Relaxed structures from a DFT study of atomic Cl adsorbed on AlN(10-10), with one F on each top Al and one H on each top N

They can include metastable forms and reference structures, such as a clean host or a free molecule. Learned potentials proposed many of the starting structures, and made any amorphous part.

A slab (Al48ClF12H12N48, net moment 1 μB), relaxed in r2SCAN+rVV10 with the first 60 atoms held:
121
Lattice="10.556 0 0 -4.6852 8.7729 0 0 0 29" pbc="T T F"
F 1.662 0.183 5
F 4.399 1.645 5
F 7.137 3.107 5
F -0.681 4.57 5
F 2.057 6.031 5
F 4.794 7.494 5
H 8.136 1.237 5.637
H 0.318 2.699 5.636
H 3.056 4.161 5.636
H 5.794 5.623 5.637
H -2.025 7.085 5.637
H 0.713 8.548 5.637
Al 1.38 0.71 6.552
N 8.307 0.917 6.597
Al 4.118 2.172 6.552
N 0.489 2.379 6.597
Al 6.856 3.635 6.552
N 3.227 3.841 6.597
Al -0.963 5.097 6.552
N 5.964 5.304 6.597
Al 1.775 6.559 6.552
N -1.854 6.766 6.597
Al 4.513 8.021 6.552
N 0.884 8.228 6.597
Al 6.636 0.751 7.45
Al -1.182 2.213 7.45
Al 1.556 3.675 7.45
Al 4.294 5.137 7.45
Al -3.524 6.599 7.45
Al -0.787 8.061 7.45
N 3.015 0.944 7.467
N 5.753 2.406 7.467
N -2.066 3.868 7.467
N 0.672 5.33 7.467
N 3.41 6.792 7.467
N -4.408 8.254 7.467
Al 0 0 9.25
N 6.924 0.213 9.236
Al 2.738 1.462 9.25
N -0.894 1.675 9.236
Al 5.476 2.924 9.25
N 1.843 3.137 9.236
Al -2.342 4.386 9.25
N 4.581 4.599 9.236
Al 0.395 5.848 9.25
N -3.237 6.062 9.236
Al 3.133 7.311 9.25
N -0.499 7.524 9.236
Al 5.278 0.001 10.14
Al 8.015 1.463 10.14
Al 0.197 2.925 10.14
Al 2.935 4.387 10.14
Al 5.673 5.849 10.14
Al -2.146 7.311 10.14
N 1.646 0.213 10.15
N 4.383 1.675 10.15
N 7.121 3.137 10.151
N -0.697 4.6 10.151
N 2.041 6.062 10.15
N 4.779 7.524 10.15
Al 1.369 0.732 11.94
N 8.293 0.944 11.929
Al 4.106 2.194 11.941
N 0.475 2.406 11.929
Al 6.844 3.656 11.941
N 3.213 3.868 11.93
Al -0.974 5.118 11.941
N 5.95 5.33 11.93
Al 1.763 6.58 11.939
N -1.867 6.792 11.929
Al 4.501 8.042 11.94
N 0.869 8.255 11.929
Al 6.646 0.732 12.828
N 3.014 0.945 12.845
Al -1.171 2.193 12.829
N 5.752 2.407 12.844
Al 1.567 3.655 12.831
N -2.066 3.867 12.843
Al 4.304 5.118 12.829
N 0.672 5.33 12.844
Al -3.513 6.581 12.827
N 3.408 6.791 12.841
Al -0.776 8.042 12.829
N -4.407 8.255 12.84
Al -0.009 0.019 14.626
N 6.921 0.214 14.611
Al 2.727 1.48 14.632
N -0.893 1.675 14.612
Al 5.465 2.942 14.63
N 1.845 3.137 14.615
Al -2.351 4.406 14.628
N 4.585 4.599 14.616
Al 0.384 5.868 14.629
N -3.235 6.06 14.61
Al 3.118 7.332 14.625
N -0.499 7.523 14.611
N 1.661 0.183 15.481
Al 8.028 1.441 15.525
N 4.398 1.649 15.483
Al 0.209 2.902 15.528
N 7.135 3.113 15.482
Al 2.946 4.368 15.527
N -0.681 4.57 15.48
Al 5.683 5.84 15.513
N 2.054 6.035 15.481
Al -2.133 7.289 15.527
N 4.786 7.498 15.461
Al 0.603 8.752 15.526
H 1.477 0.48 16.447
H 4.226 1.967 16.444
H 6.975 3.417 16.448
H -0.853 4.895 16.438
H 1.886 6.358 16.441
H 4.651 7.803 16.434
F 8.296 0.94 17.086
F 0.49 2.381 17.083
F 3.244 3.849 17.08
F 5.978 5.358 17.092
F -1.83 6.73 17.066
F 0.882 8.225 17.078
Cl 5.978 7.648 18.555

A slab (Al48ClF12H12N48, net moment 1 μB), relaxed in r2SCAN+rVV10 with the first 60 atoms held:
121
Lattice="10.556 0 0 -4.6852 8.7729 0 0 0 29" pbc="T T F"
F 1.662 0.183 5
F 4.399 1.645 5
F 7.137 3.107 5
F -0.681 4.57 5
F 2.057 6.031 5
F 4.794 7.494 5
H 8.136 1.237 5.637
H 0.318 2.699 5.636
H 3.056 4.161 5.636
H 5.794 5.623 5.637
H -2.025 7.085 5.637
H 0.713 8.548 5.637
Al 1.38 0.71 6.552
N 8.307 0.917 6.597
Al 4.118 2.172 6.552
N 0.489 2.379 6.597
Al 6.856 3.635 6.552
N 3.227 3.841 6.597
Al -0.963 5.097 6.552
N 5.964 5.304 6.597
Al 1.775 6.559 6.552
N -1.854 6.766 6.597
Al 4.513 8.021 6.552
N 0.884 8.228 6.597
Al 6.636 0.751 7.45
Al -1.182 2.213 7.45
Al 1.556 3.675 7.45
Al 4.294 5.137 7.45
Al -3.524 6.599 7.45
Al -0.787 8.061 7.45
N 3.015 0.944 7.467
N 5.753 2.406 7.467
N -2.066 3.868 7.467
N 0.672 5.33 7.467
N 3.41 6.792 7.467
N -4.408 8.254 7.467
Al 0 0 9.25
N 6.924 0.213 9.236
Al 2.738 1.462 9.25
N -0.894 1.675 9.236
Al 5.476 2.924 9.25
N 1.843 3.137 9.236
Al -2.342 4.386 9.25
N 4.581 4.599 9.236
Al 0.395 5.848 9.25
N -3.237 6.062 9.236
Al 3.133 7.311 9.25
N -0.499 7.524 9.236
Al 5.278 0.001 10.14
Al 8.015 1.463 10.14
Al 0.197 2.925 10.14
Al 2.935 4.387 10.14
Al 5.673 5.849 10.14
Al -2.146 7.311 10.14
N 1.646 0.213 10.15
N 4.383 1.675 10.15
N 7.121 3.137 10.151
N -0.697 4.6 10.151
N 2.041 6.062 10.15
N 4.779 7.524 10.15
Al 1.363 0.726 11.94
N 8.295 0.943 11.922
Al 4.109 2.202 11.94
N 0.474 2.402 11.921
Al 6.84 3.662 11.942
N 3.217 3.87 11.923
Al -0.973 5.118 11.943
N 5.96 5.339 11.943
Al 1.764 6.575 11.937
N -1.871 6.79 11.949
Al 4.502 8.037 11.938
N 0.872 8.253 11.925
Al 6.649 0.74 12.824
N 3.014 0.942 12.838
Al -1.174 2.198 12.816
N 5.75 2.409 12.845
Al 1.575 3.644 12.818
N -2.069 3.877 12.844
Al 4.309 5.123 12.839
N 0.678 5.32 12.841
N 3.402 6.79 12.828
Al -0.786 8.06 12.796
N 6.153 8.241 12.843
Al -3.507 6.57 12.892
N -0.257 7.579 14.544
Al 10.518 0.006 14.608
N 6.947 0.217 14.588
Al 2.744 1.464 14.625
N -0.884 1.665 14.58
Al 5.471 2.973 14.637
N 1.852 3.115 14.588
Al -2.347 4.399 14.636
N 4.574 4.615 14.608
Al 0.417 5.82 14.639
Al 3.108 7.315 14.609
N 7.323 6.051 14.708
N 1.634 0.219 15.502
Al 8.058 1.433 15.52
N 4.4 1.667 15.502
Al 0.225 2.875 15.499
N 7.162 3.08 15.46
Al 2.954 4.338 15.522
N -0.666 4.537 15.458
N 2.07 6.013 15.489
N 4.747 7.492 15.458
Al 5.369 0.059 15.607
Al 5.645 5.814 15.726
Al -2.63 7.252 16.022
H 1.411 0.679 16.4
H 4.213 2.021 16.448
H 6.947 3.388 16.416
H -0.794 4.829 16.431
H 4.586 7.879 16.396
H 1.917 6.326 16.454
F 5.624 4.701 17.007
F 8.463 0.958 17.06
F 0.491 2.352 17.057
F 3.053 3.767 17.08
F 6.615 6.899 17.084
F 1.287 8.518 17.123
Cl -1.052 7.002 17.426

A slab (Al48ClF12H12N48, net moment 1 μB), relaxed in r2SCAN+rVV10 with the first 60 atoms held:
121
Lattice="10.556 0 0 -4.6852 8.7729 0 0 0 29" pbc="T T F"
F 1.662 0.183 5
F 4.399 1.645 5
F 7.137 3.107 5
F -0.681 4.57 5
F 2.057 6.031 5
F 4.794 7.494 5
H 8.136 1.237 5.637
H 0.318 2.699 5.636
H 3.056 4.161 5.636
H 5.794 5.623 5.637
H -2.025 7.085 5.637
H 0.713 8.548 5.637
Al 1.38 0.71 6.552
N 8.307 0.917 6.597
Al 4.118 2.172 6.552
N 0.489 2.379 6.597
Al 6.856 3.635 6.552
N 3.227 3.841 6.597
Al -0.963 5.097 6.552
N 5.964 5.304 6.597
Al 1.775 6.559 6.552
N -1.854 6.766 6.597
Al 4.513 8.021 6.552
N 0.884 8.228 6.597
Al 6.636 0.751 7.45
Al -1.182 2.213 7.45
Al 1.556 3.675 7.45
Al 4.294 5.137 7.45
Al -3.524 6.599 7.45
Al -0.787 8.061 7.45
N 3.015 0.944 7.467
N 5.753 2.406 7.467
N -2.066 3.868 7.467
N 0.672 5.33 7.467
N 3.41 6.792 7.467
N -4.408 8.254 7.467
Al 0 0 9.25
N 6.924 0.213 9.236
Al 2.738 1.462 9.25
N -0.894 1.675 9.236
Al 5.476 2.924 9.25
N 1.843 3.137 9.236
Al -2.342 4.386 9.25
N 4.581 4.599 9.236
Al 0.395 5.848 9.25
N -3.237 6.062 9.236
Al 3.133 7.311 9.25
N -0.499 7.524 9.236
Al 5.278 0.001 10.14
Al 8.015 1.463 10.14
Al 0.197 2.925 10.14
Al 2.935 4.387 10.14
Al 5.673 5.849 10.14
Al -2.146 7.311 10.14
N 1.646 0.213 10.15
N 4.383 1.675 10.15
N 7.121 3.137 10.151
N -0.697 4.6 10.151
N 2.041 6.062 10.15
N 4.779 7.524 10.15
Al 1.369 0.732 11.94
N 8.292 0.944 11.93
Al 4.106 2.194 11.94
N 0.474 2.406 11.929
Al 6.843 3.656 11.94
N 3.213 3.868 11.929
Al -0.975 5.118 11.94
N 5.95 5.33 11.93
Al 1.764 6.581 11.939
N -1.869 6.792 11.93
Al 4.502 8.043 11.94
N 0.87 8.255 11.93
Al 6.647 0.731 12.83
N 3.015 0.943 12.843
Al -1.172 2.194 12.829
N 5.752 2.406 12.844
Al 1.566 3.656 12.827
N 8.489 3.868 12.843
Al 4.304 5.118 12.829
N 0.672 5.331 12.839
Al -3.514 6.58 12.83
N 3.411 6.794 12.842
Al -0.776 8.041 12.829
N -4.408 8.255 12.844
Al -0.01 0.02 14.629
N 6.923 0.213 14.615
Al 2.727 1.482 14.627
N -0.894 1.674 14.613
Al 5.465 2.944 14.629
N 1.844 3.135 14.609
Al 8.201 4.406 14.628
N 4.582 4.598 14.613
Al 0.386 5.867 14.625
N -3.237 6.062 14.615
Al 3.123 7.332 14.628
N -0.499 7.523 14.612
N 1.66 0.188 15.481
Al 8.027 1.443 15.527
N 4.397 1.649 15.481
Al 0.209 2.908 15.522
N 7.135 3.111 15.482
Al 2.943 4.368 15.522
N -0.686 4.571 15.468
Al 5.683 5.829 15.527
N 2.058 6.037 15.468
Al -2.133 7.291 15.526
N 4.793 7.498 15.482
Al 0.602 8.752 15.526
H 1.491 0.505 16.442
H 4.226 1.966 16.442
H 6.965 3.432 16.442
H -0.82 4.878 16.44
H 1.879 6.319 16.439
H 4.62 7.817 16.442
F 8.307 0.916 17.08
F 0.493 2.395 17.081
F 3.211 3.846 17.081
F 5.965 5.303 17.08
F -1.851 6.795 17.091
F 0.858 8.242 17.091
Cl 0.597 5.48 18.529
